Relaxed structures: C2/c Cu6Sn5(001) on P42/mnm TaO2(110)

2 cells of Cu6Sn5(001) on 4 of TaO2(110), with [010] along [1-10]; the film is strained by +4.3% and −3.3% in the plane and +0.0% along its normal. The learned potential PET-MAD placed the film on the substrate, for up to three pairs of terminations. DFT then relaxed up to 6 Å on each side of the interface, with the rest of the substrate held and the rest of the film rigid, and the same atoms of each slab alone.

The strained slab of C2/c Cu6Sn5(001) alone (36 Cu and 30 Sn atoms), relaxed in r2SCAN+rVV10:
66
Lattice="0 6.9976 0 -11.4136 0 0 0 0 26.88" pbc="T T F"
Sn -7.579 2.834 6.725
Sn -1.872 6.333 6.726
Cu -6.317 0.554 6.829
Cu -0.61 4.052 6.829
Cu -8.745 0.558 7.501
Cu -3.038 4.056 7.501
Sn -4.152 1.727 7.567
Sn -9.858 5.226 7.567
Cu -10.068 2.681 7.856
Cu -4.361 6.18 7.856
Cu -11.239 0.43 8.176
Cu -5.532 3.929 8.176
Sn -1.158 2.636 8.849
Sn -6.865 6.135 8.849
Cu -2.348 0.288 9.226
Cu -8.055 3.787 9.225
Sn -9.174 1.432 9.978
Sn -3.467 4.931 9.978
Cu -4.719 0.313 10.251
Cu -10.426 3.812 10.251
Sn -5.941 2.655 10.446
Sn -0.234 6.154 10.446
Cu -7.116 0.285 11.264
Cu -1.41 3.784 11.264
Sn -2.531 1.348 11.637
Sn -8.238 4.847 11.637
Cu -9.585 0.126 12.219
Cu -3.878 3.624 12.219
Cu -5.122 1.448 12.663
Sn -10.835 2.396 12.665
Cu -10.829 4.946 12.663
Sn -5.129 5.895 12.665
Cu -0.661 0.124 13.114
Cu -6.368 3.623 13.114
Sn -7.691 1.355 13.702
Sn -1.984 4.854 13.702
Cu -3.138 0.273 14.04
Cu -8.845 3.772 14.04
Sn -4.234 2.694 14.807
Sn -9.94 6.193 14.807
Cu -5.508 0.3 15.092
Cu -11.215 3.799 15.092
Sn -1.12 1.419 15.345
Sn -6.827 4.918 15.345
Cu -7.869 0.297 16.157
Cu -2.162 3.796 16.157
Sn -8.99 2.716 16.479
Sn -3.283 6.214 16.479
Cu -10.35 0.517 17.028
Cu -4.643 4.016 17.028
Cu -0.167 2.665 17.409
Cu -5.874 6.164 17.409
Sn -5.854 1.762 17.494
Sn -0.147 5.261 17.494
Cu -1.456 0.55 17.915
Cu -7.163 4.049 17.915
Sn -2.859 2.817 18.703
Sn -8.566 6.316 18.703
Cu -3.879 0.318 18.849
Cu -9.586 3.817 18.849
Cu -6.302 0.29 19.603
Cu -0.596 3.789 19.603
Sn -10.788 1.385 19.705
Sn -5.081 4.884 19.705
Sn -7.634 2.476 20.08
Sn -1.927 5.975 20.08

The interface (36 Cu, 64 O, 30 Sn and 32 Ta atoms), relaxed in r2SCAN+rVV10:
162
Lattice="0 6.9976 0 -11.4136 0 0 0 0 43.2" pbc="T T F"
O -11.408 0.004 7.617
O -8.555 0.004 7.617
O -5.702 0.004 7.617
O -2.848 0.004 7.617
O -9.981 2.078 8.75
O -7.127 2.078 8.75
O -4.274 2.078 8.75
O -1.42 2.078 8.75
O -9.981 4.9 8.731
O -7.128 4.9 8.731
O -4.274 4.9 8.731
O -1.421 4.9 8.731
Ta -9.981 6.985 8.87
Ta -7.128 6.985 8.87
Ta -4.274 6.985 8.87
Ta -1.421 6.985 8.87
Ta -11.402 3.491 9.189
Ta -8.549 3.491 9.189
Ta -5.696 3.491 9.189
Ta -2.842 3.491 9.189
O -11.411 6.989 10.36
O -8.557 6.989 10.36
O -5.704 6.989 10.36
O -2.851 6.989 10.36
O -8.561 3.501 11.036
O -5.708 3.501 11.036
O -2.854 3.501 11.036
O -0.001 3.501 11.036
O -9.991 1.504 12.438
O -7.137 1.504 12.438
O -4.284 1.504 12.438
O -1.43 1.504 12.438
O -9.987 5.492 12.442
O -7.134 5.492 12.442
O -4.28 5.492 12.442
O -1.427 5.492 12.442
Ta -8.56 6.996 12.499
Ta -5.707 6.996 12.499
Ta -2.853 6.996 12.499
Ta 0 6.996 12.499
Ta -9.985 3.498 12.579
Ta -7.132 3.498 12.579
Ta -4.278 3.498 12.579
Ta -1.425 3.498 12.579
O -8.56 3.499 14.028
O -5.707 3.499 14.028
O -2.853 3.499 14.028
O 0 3.499 14.028
O -8.56 0 14.524
O -5.707 0 14.524
O -2.853 0 14.524
O 0 0 14.524
O -7.059 1.946 15.949
O -7.061 5.043 15.949
O -1.359 5.048 15.94
O -1.353 1.948 15.956
O -9.964 2.018 15.984
O -4.252 2.024 16.015
Ta -8.437 3.495 16.027
Ta -0.058 3.5 16.031
O -9.959 4.984 15.984
O -4.252 4.965 16.012
Ta -9.93 6.997 16.042
Ta -4.217 6.995 16.046
Ta -5.76 3.496 16.061
Ta -2.734 3.497 16.059
Ta -7.263 6.994 16.066
Ta -1.551 6.996 16.059
O -5.722 6.971 17.477
O -0.017 6.98 17.517
O -2.86 6.987 17.611
O -8.589 0.054 17.651
O -11.229 3.527 17.99
O -8.698 3.505 17.976
O -5.611 3.471 18.035
O -2.91 3.501 18.018
O -1.418 1.548 19.207
O -7.129 5.447 19.218
Ta -1.316 3.521 19.35
O -1.402 5.473 19.276
O -7.08 1.537 19.363
Ta -7.223 3.505 19.381
Ta -0.071 0.04 19.453
O -4.221 5.512 19.53
Ta -5.741 6.98 19.459
Ta -8.406 0.014 19.634
O -4.251 1.439 19.571
Ta -9.945 3.542 19.558
Ta -4.269 3.481 19.576
O -10.012 1.479 19.657
Ta -2.771 6.996 19.662
O -10.002 5.611 19.758
O -2.753 3.446 20.701
O -5.749 3.496 20.708
O -0.088 3.439 20.871
O -8.435 3.616 20.908
Cu -1.659 0.1 22.16
Sn -6.31 6.269 22.262
Sn -0.267 2.217 22.617
Sn -8.782 1.26 22.725
Cu -7.694 4.011 22.711
Sn -3.233 5.139 22.764
Cu -4.263 0.562 23.408
Sn -5.337 3.003 23.645
Sn -10.982 6.171 23.667
Cu -9.916 3.762 23.762
Cu -6.651 0.587 24.506
Cu -0.966 3.98 24.497
Sn -2.364 1.758 24.85
Cu -7.904 2.697 24.902
Cu -2.081 6.235 24.879
Sn -7.9 5.279 24.978
Cu -9.198 0.527 25.303
Cu -3.4 4.119 25.359
Sn -4.723 6.361 25.877
Sn -10.478 2.744 26.084
Cu -0.243 0.383 26.219
Cu -5.885 3.921 26.222
Sn -6.945 1.516 27.017
Sn -1.268 4.99 27.026
Cu -2.586 0.385 27.304
Cu -8.268 3.873 27.357
Sn -3.852 2.818 27.606
Sn -9.559 6.317 27.606
Cu -4.941 0.386 28.37
Cu -10.647 3.885 28.37
Sn -0.384 1.467 28.71
Sn -6.09 4.966 28.71
Cu -7.415 0.241 29.3
Cu -1.709 3.74 29.3
Cu -2.952 1.563 29.745
Sn -8.666 2.512 29.746
Cu -8.659 5.062 29.745
Sn -2.959 6.011 29.746
Cu -9.905 0.24 30.195
Cu -4.199 3.739 30.195
Sn -5.521 1.471 30.783
Sn -11.228 4.97 30.783
Cu -0.957 0.381 31.116
Cu -6.663 3.88 31.116
Sn -2.067 2.771 31.948
Sn -7.773 6.27 31.948
Cu -3.329 0.454 32.157
Cu -9.035 3.953 32.157
Sn -10.311 1.566 32.408
Sn -4.604 5.065 32.408
Cu -5.696 0.409 33.169
Cu -11.403 3.907 33.169
Sn -6.876 2.766 33.532
Sn -1.169 6.265 33.532
Cu -8.216 0.586 34.205
Cu -2.509 4.085 34.205
Cu -9.415 2.781 34.553
Cu -3.708 6.28 34.553
Sn -3.861 1.856 34.663
Sn -9.568 5.354 34.663
Cu -10.726 0.655 34.873
Cu -5.019 4.154 34.873
Cu -1.763 0.636 35.569
Sn -0.511 2.894 35.614
Cu -7.47 4.135 35.569
Sn -6.217 6.392 35.614

The strained slab of C2/c Cu6Sn5(001) alone (36 Cu and 30 Sn atoms), relaxed in r2SCAN+rVV10:
66
Lattice="0 6.9976 0 -11.4136 0 0 0 0 26.88" pbc="T T F"
Sn -0.507 2.502 6.742
Sn -6.217 6.005 6.742
Sn -8.809 1.426 7.154
Sn -3.105 4.925 7.154
Cu -1.854 0.318 7.258
Cu -7.561 3.818 7.257
Cu -4.283 0.327 8.013
Cu -9.989 3.825 8.013
Sn -5.286 2.852 8.099
Sn -10.992 6.351 8.1
Cu -6.701 0.567 8.921
Cu -0.994 4.065 8.918
Sn -2.285 1.775 9.386
Sn -7.993 5.274 9.386
Cu -7.995 2.685 9.457
Cu -2.288 6.184 9.457
Cu -9.219 0.529 9.812
Cu -3.512 4.027 9.812
Sn -10.569 2.75 10.4
Sn -4.863 6.248 10.4
Cu -0.296 0.327 10.701
Cu -6.003 3.825 10.701
Sn -7.048 1.427 11.511
Sn -1.341 4.925 11.511
Cu -2.662 0.321 11.797
Cu -8.368 3.82 11.797
Sn -3.933 2.74 12.075
Sn -9.64 6.239 12.075
Cu -5.022 0.308 12.839
Cu -10.729 3.807 12.839
Sn -0.465 1.389 13.179
Sn -6.172 4.888 13.179
Cu -7.497 0.163 13.769
Cu -1.79 3.662 13.769
Cu -3.033 1.485 14.214
Sn -8.747 2.434 14.215
Cu -8.74 4.984 14.214
Sn -3.04 5.932 14.215
Cu -9.986 0.161 14.664
Cu -4.28 3.66 14.664
Sn -5.602 1.393 15.252
Sn -11.309 4.891 15.252
Cu -1.038 0.302 15.585
Cu -6.744 3.801 15.585
Sn -2.148 2.693 16.417
Sn -7.854 6.192 16.417
Cu -3.41 0.376 16.626
Cu -9.117 3.874 16.626
Sn -10.392 1.488 16.877
Sn -4.685 4.987 16.877
Cu -5.777 0.33 17.638
Cu -0.07 3.829 17.638
Sn -6.957 2.688 18.001
Sn -1.25 6.186 18.001
Cu -8.297 0.508 18.674
Cu -2.59 4.007 18.674
Cu -9.496 2.702 19.022
Cu -3.789 6.201 19.022
Sn -3.942 1.777 19.132
Sn -9.649 5.276 19.132
Cu -10.807 0.577 19.343
Cu -5.1 4.075 19.343
Cu -1.844 0.558 20.038
Cu -7.551 4.057 20.038
Sn -0.592 2.815 20.083
Sn -6.299 6.314 20.083

The interface (36 Cu, 64 O, 30 Sn and 32 Ta atoms), relaxed in r2SCAN+rVV10:
162
Lattice="0 6.9976 0 -11.4136 0 0 0 0 43.2" pbc="T T F"
O -11.408 0.004 7.553
O -8.555 0.004 7.553
O -5.702 0.004 7.553
O -2.848 0.004 7.553
O -9.981 2.078 8.685
O -7.127 2.078 8.685
O -4.274 2.078 8.685
O -1.42 2.078 8.685
O -9.981 4.9 8.666
O -7.128 4.9 8.666
O -4.274 4.9 8.666
O -1.421 4.9 8.666
Ta -9.981 6.985 8.806
Ta -7.128 6.985 8.806
Ta -4.274 6.985 8.806
Ta -1.421 6.985 8.806
Ta -11.402 3.491 9.124
Ta -8.549 3.491 9.124
Ta -5.696 3.491 9.124
Ta -2.842 3.491 9.124
O -11.411 6.989 10.295
O -8.557 6.989 10.295
O -5.704 6.989 10.295
O -2.851 6.989 10.295
O -8.561 3.501 10.971
O -5.708 3.501 10.971
O -2.854 3.501 10.971
O -0.001 3.501 10.971
O -9.991 1.504 12.373
O -7.137 1.504 12.373
O -4.284 1.504 12.373
O -1.43 1.504 12.373
O -9.987 5.492 12.378
O -7.134 5.492 12.378
O -4.28 5.492 12.378
O -1.427 5.492 12.378
Ta -8.56 6.996 12.434
Ta -5.707 6.996 12.434
Ta -2.853 6.996 12.434
Ta 0 6.996 12.434
Ta -9.985 3.498 12.515
Ta -7.132 3.498 12.515
Ta -4.278 3.498 12.515
Ta -1.425 3.498 12.515
O -8.56 3.499 13.963
O -5.707 3.499 13.963
O -2.853 3.499 13.963
O 0 3.499 13.963
O -8.56 0 14.459
O -5.707 0 14.459
O -2.853 0 14.459
O 0 0 14.459
O -9.91 1.922 15.842
O -4.232 1.96 15.843
O -4.224 5.033 15.845
O -9.914 5.079 15.834
O -1.43 2.019 15.931
O -7.083 4.978 15.93
O -1.44 4.981 15.949
Ta -10.121 0.001 15.995
Ta -1.361 0.001 15.976
O -7.088 2.017 15.956
Ta -11.266 3.499 15.993
Ta -8.655 3.502 15.999
Ta -5.615 3.499 16.022
Ta -2.902 3.496 16.017
Ta -7.076 6.996 15.969
Ta -4.394 6.996 15.978
O -2.884 0.036 17.444
O -8.579 6.978 17.404
O -0.031 0.019 17.548
O -5.697 6.945 17.548
O -8.22 3.533 17.939
O -0.295 3.505 17.918
O -5.719 3.496 18.021
O -2.81 3.453 18.016
Ta -9.967 3.515 18.886
O -9.955 1.561 19.08
O -9.966 5.447 19.134
O -4.2 5.447 19.186
O -4.236 1.539 19.314
Ta -8.563 0.014 19.367
Ta -4.275 3.51 19.408
Ta -2.881 6.994 19.36
Ta -5.597 0.005 19.543
O -7.087 1.479 19.52
O -1.411 5.563 19.542
Ta -11.212 0.013 19.622
O -1.43 1.453 19.607
Ta -7.168 3.517 19.6
Ta -1.381 3.497 19.558
O -7.109 5.547 19.588
O -11.218 3.46 20.54
O -8.736 3.467 20.578
O -5.644 3.511 20.796
O -2.89 3.563 20.762
Cu -9.713 0.072 21.819
Sn -4.669 6.433 22.227
Cu -0.578 0.909 22.275
Sn -9.976 2.611 22.397
Cu -2.892 4.613 22.613
Sn -0.398 5.372 22.651
Cu -5.551 3.888 22.843
Sn -7.201 1.181 22.853
Cu -2.491 0.02 23.607
Cu -8.016 3.685 23.813
Sn -3.491 2.519 23.982
Sn -9.129 6.093 24.141
Cu -4.868 0.39 24.696
Cu -10.577 3.888 24.673
Sn -0.556 1.63 24.931
Cu -6.089 2.573 25.027
Sn -6.103 5.134 25.117
Cu -0.415 6.091 25.213
Cu -1.704 3.933 25.459
Cu -7.321 0.454 25.558
Sn -2.979 6.138 26.149
Sn -8.713 2.642 26.176
Cu -9.879 0.256 26.465
Cu -4.145 3.72 26.459
Sn -5.216 1.363 27.217
Sn -10.945 4.817 27.239
Cu -0.801 0.265 27.502
Cu -6.508 3.764 27.502
Sn -2.08 2.665 27.791
Sn -7.787 6.164 27.791
Cu -3.169 0.233 28.555
Cu -8.876 3.732 28.555
Sn -10.026 1.314 28.895
Sn -4.319 4.813 28.895
Cu -5.644 0.088 29.485
Cu -11.351 3.587 29.485
Cu -1.181 1.41 29.93
Sn -6.894 2.359 29.931
Cu -6.888 4.909 29.93
Sn -1.188 5.858 29.931
Cu -8.134 0.087 30.38
Cu -2.427 3.585 30.38
Sn -3.772 1.351 30.966
Sn -9.479 4.85 30.966
Cu -10.623 0.209 31.335
Cu -4.916 3.707 31.335
Sn -0.256 2.639 32.116
Sn -5.963 6.137 32.116
Cu -1.571 0.321 32.311
Cu -7.278 3.82 32.311
Sn -8.603 1.463 32.521
Sn -2.896 4.962 32.521
Cu -3.93 0.373 33.399
Cu -9.637 3.872 33.399
Sn -5.15 2.826 33.96
Sn -10.857 6.325 33.96
Cu -6.319 0.487 34.361
Cu -0.612 3.986 34.361
Cu -7.693 2.611 34.648
Cu -1.986 6.11 34.648
Sn -1.875 1.643 34.794
Sn -7.582 5.141 34.794
Cu -8.73 0.406 34.954
Cu -3.023 3.904 34.954
Sn -10.243 2.375 35.609
Sn -4.536 5.874 35.609

The strained slab of C2/c Cu6Sn5(001) alone (36 Cu and 30 Sn atoms), relaxed in r2SCAN+rVV10:
66
Lattice="0 6.9976 0 -11.4136 0 0 0 0 26.88" pbc="T T F"
Sn -10.686 2.542 6.608
Sn -4.979 6.042 6.609
Sn -7.165 1.128 7.367
Sn -1.459 4.626 7.369
Cu -0.321 0.09 7.503
Cu -6.029 3.589 7.502
Sn -3.9 2.149 8.045
Sn -9.605 5.65 8.055
Cu -8.486 3.321 8.22
Cu -2.779 6.819 8.221
Cu -9.774 1.178 8.708
Cu -4.065 4.674 8.708
Cu -5.209 0.066 9.264
Cu -10.916 3.564 9.264
Sn -0.966 1.385 9.674
Cu -6.373 2.304 9.714
Sn -6.671 4.883 9.674
Cu -0.667 5.802 9.714
Cu -7.766 0.203 10.017
Cu -2.059 3.702 10.018
Sn -8.95 2.471 10.826
Sn -3.243 5.97 10.826
Cu -10.181 0.024 10.998
Cu -4.475 3.523 10.999
Sn -5.5 1.102 11.801
Sn -11.206 4.601 11.801
Cu -1.098 0.053 12.104
Cu -6.805 3.552 12.104
Sn -2.377 2.453 12.393
Sn -8.084 5.952 12.393
Cu -3.466 0.021 13.157
Cu -9.173 3.52 13.157
Sn -10.323 1.103 13.497
Sn -4.616 4.601 13.497
Cu -0.234 3.375 14.087
Cu -5.941 6.874 14.087
Cu -1.478 1.198 14.531
Sn -7.191 2.147 14.533
Cu -7.185 4.697 14.531
Sn -1.485 5.646 14.533
Cu -2.724 3.374 14.982
Cu -8.431 6.872 14.982
Sn -4.069 1.139 15.568
Sn -9.776 4.638 15.568
Cu -5.213 3.496 15.937
Cu -10.919 6.994 15.937
Sn -0.553 2.427 16.718
Sn -6.26 5.926 16.718
Cu -1.868 0.109 16.913
Cu -7.575 3.608 16.913
Sn -8.9 1.251 17.122
Sn -3.193 4.75 17.122
Cu -4.227 0.162 18.001
Cu -9.934 3.66 18.001
Sn -5.447 2.615 18.562
Sn -11.154 6.113 18.562
Cu -6.616 0.275 18.963
Cu -0.909 3.774 18.963
Cu -7.99 2.4 19.25
Cu -2.283 5.899 19.25
Sn -2.172 1.431 19.395
Sn -7.878 4.93 19.395
Cu -9.027 0.194 19.556
Cu -3.32 3.693 19.556
Sn -10.54 2.163 20.211
Sn -4.833 5.662 20.211
